Relaxed surfaces of Yb2HfO4 (Pbam)

Miller indices refer to the conventional cell with roughly a = 5.7 Å, b = 9.9 Å, c = 3.3 Å. A slab's termination, or an adsorbate's site, needn't be the most stable one. Unless it was free, the lattice is the bulk crystal's, which may come from another functional.

A (100) slab (4 Hf, 16 O and 8 Yb atoms), relaxed in r2SCAN:
28
Lattice="3.2929 0 0 0 9.7504 0 0 0 26.3998" pbc="T T F"
O 0 4.104 7.879
O 1.646 6.784 8.34
Yb 0 1.902 8.56
Hf 1.646 4.876 8.84
Yb 0 7.973 9.142
O 1.646 2.898 9.805
O 0 5.264 10.314
O 0 0.508 10.475
O 1.646 7.878 10.996
Yb 0 3.2 11.434
Hf 1.646 0.049 11.719
Yb 0 6.632 12.109
O 1.646 1.949 12.599
O 0 9.357 13.042
O 0 4.482 13.358
O 1.646 6.824 13.8
Yb 0 1.757 14.291
Hf 1.646 4.924 14.681
Yb 0 8.075 14.965
O 1.646 3.003 15.404
O 0 5.384 15.925
O 0 0.389 16.085
O 1.646 7.773 16.595
Yb 0 3.098 17.258
Hf 1.646 0.001 17.56
Yb 0 6.777 17.84
O 1.646 1.908 18.06
O 0 8.979 18.52

A (130) slab (8 Hf, 32 O and 16 Yb atoms), relaxed in r2SCAN with the first 24 atoms held:
56
Lattice="3.2929 0 0 0 19.7155 0 0 0 26.293" pbc="T T F"
O 1.646 4.758 10.965
Yb 0 3.144 11.474
O 0 8.654 11.48
Yb 0 6.345 11.623
Hf 1.646 0.142 11.734
Hf 1.646 10 11.734
Yb 0 13.655 11.845
O 0 11.347 11.988
Yb 0 16.856 11.995
O 1.646 15.243 12.503
O 0 1.049 12.762
O 1.646 18.233 13.023
O 1.646 6.732 13.27
O 0 4.201 13.531
O 1.646 9.722 13.79
Yb 0 8.109 14.298
O 0 13.618 14.305
Yb 0 11.31 14.448
Hf 1.646 5.107 14.559
Hf 1.646 14.965 14.559
Yb 0 18.62 14.67
Yb 0 2.105 14.819
O 0 16.311 14.813
O 1.646 0.492 15.328
O 1.646 16.63 7.916
O 0 13.886 8.102
O 1.646 19.687 8.234
Yb 0 17.959 8.518
O 0 3.763 8.651
Yb 0 1.36 8.757
Hf 1.646 14.914 8.861
Hf 1.646 5.006 9.005
Yb 0 8.562 9.024
Yb 0 11.952 9.246
O 0 6.357 9.265
O 1.646 10.201 9.605
O 0 15.712 10.078
O 1.646 13.175 10.297
O 1.646 1.825 10.521
O 0 18.94 10.746
O 0 6.025 15.547
O 1.646 3.424 15.772
O 1.646 11.789 15.996
O 0 9.253 16.215
O 1.646 14.764 16.688
Yb 0 13.012 17.047
O 0 18.607 17.028
Hf 1.646 0.244 17.288
Yb 0 16.403 17.269
Hf 1.646 10.051 17.432
Yb 0 3.889 17.536
O 0 1.486 17.642
Yb 0 7.006 17.775
O 1.646 5.278 18.059
O 0 11.079 18.191
O 1.646 8.335 18.377

A (121) slab (10 Hf, 40 O and 20 Yb atoms), relaxed in r2SCAN with the first 25 atoms held:
70
Lattice="6.5931 0 0 3.2893 11.2971 0 0 0 27.1628" pbc="T T F"
Yb 7.748 7.636 11.746
Hf 8.245 11.182 11.951
Yb 5.452 3.431 12.156
O 3.153 2.957 12.544
Yb 1.334 1.457 12.653
O 4.427 5.591 12.735
O 6.3 11.173 12.848
O 5.929 8.276 13.107
Hf 2.481 4.813 13.182
O 5.627 1.351 13.257
O 8.545 9.751 13.516
O 7.129 4.036 13.63
Yb 3.629 8.17 13.711
O 8.403 6.67 13.82
Yb 6.104 6.195 14.208
Hf 6.6 9.742 14.413
Yb 3.808 1.991 14.618
O 1.508 1.516 15.007
Yb 6.282 0.016 15.115
O 2.782 4.15 15.197
O 4.655 9.732 15.311
Hf 7.43 3.373 15.644
O 4.284 6.835 15.57
O 7.272 11.207 15.719
O 6.901 8.31 15.978
O 6.245 5.779 7.678
Yb 4.496 4.428 7.86
O 7.502 8.597 7.981
O 6.05 2.845 8.29
O 9.031 11.068 8.444
O 2.527 3.929 8.512
Hf 5.925 7.552 8.468
Yb 6.828 10.749 8.615
O 3.86 6.807 8.761
O 5.013 9.345 8.936
Yb 2.795 8.974 9.049
O 2.001 0.925 9.236
Yb 7.241 4.565 9.283
Hf 6.588 1.298 9.378
Yb 2.975 2.666 10.169
O 4.811 4.392 10.193
O 6.087 6.976 10.388
O 4.76 1.366 10.586
Hf 4.048 6.196 10.659
O 7.509 9.713 10.672
O 7.307 2.769 10.893
O 2.126 5.514 11.24
Yb 5.203 9.611 11.174
O 3.422 8.093 11.365
O 3.603 11.124 11.351
O 5.513 2.59 16.085
Yb 8.53 6.708 16.147
O 6.726 5.226 16.317
Yb 4.431 4.767 16.684
Hf 5.009 8.324 16.864
Yb 2.151 0.576 17.07
O 6.467 0.048 17.537
O 1.212 2.771 17.616
O 2.972 8.306 17.64
Yb 7.881 9.944 17.726
Hf 5.748 1.928 18.089
O 2.521 5.374 18.15
O 5.61 9.811 18.135
O 3.908 1.208 18.379
O 5.101 6.781 18.355
O 5.043 3.757 18.683
Yb 6.776 5.23 18.731
Hf 3.252 6.932 19.072
Yb 2.854 3.081 19.181
Yb 4.086 10.461 19.644

A (010) slab (4 Hf, 16 O and 8 Yb atoms), relaxed in r2SCAN:
28
Lattice="3.2929 0 0 0 5.7119 0 0 0 33.7143" pbc="T T F"
O 1.646 1.056 7.796
Yb 0 2.43 7.936
O 0 4.35 9.146
Hf 1.646 5.678 9.486
O 0 1.233 10.081
Yb 0 3.233 11.282
O 1.646 4.921 11.467
O 1.646 2.082 12.513
Yb 0 0.376 12.658
O 0 4.159 13.979
Hf 1.646 2.857 14.423
O 0 1.567 14.868
Yb 0 5.343 16.126
O 1.646 3.642 16.349
O 1.646 0.786 17.366
Yb 0 2.488 17.589
O 0 4.423 18.847
Hf 1.646 0.001 19.291
O 0 1.303 19.735
Yb 0 3.232 21.056
O 1.646 4.938 21.201
O 1.646 2.065 22.247
Yb 0 0.377 22.432
O 0 4.089 23.633
Hf 1.646 2.822 24.229
O 0 1.494 24.569
Yb 0 5.286 25.778
O 1.646 3.912 25.919
